Relaxed crystal structures

CoNi3Si4 (Pm), relaxed in r2SCAN:
{"group": "Pm", "cell": {"a": 5.119, "b": 3.261, "c": 5.649, "beta": 90.17}, "sites": [["Co", "1a", 0, 0, 0], ["Ni", "1a", 0.4988, 0, 0.1181], ["Ni", "1b", 0.0134, 0.5, 0.6169], ["Ni", "1b", 0.5123, 0.5, 0.5003], ["Si", "1a", 0.3231, 0, 0.7328], ["Si", "1a", 0.8302, 0, 0.3823], ["Si", "1b", 0.1815, 0.5, 0.2265], ["Si", "1b", 0.6953, 0.5, 0.8911]]}
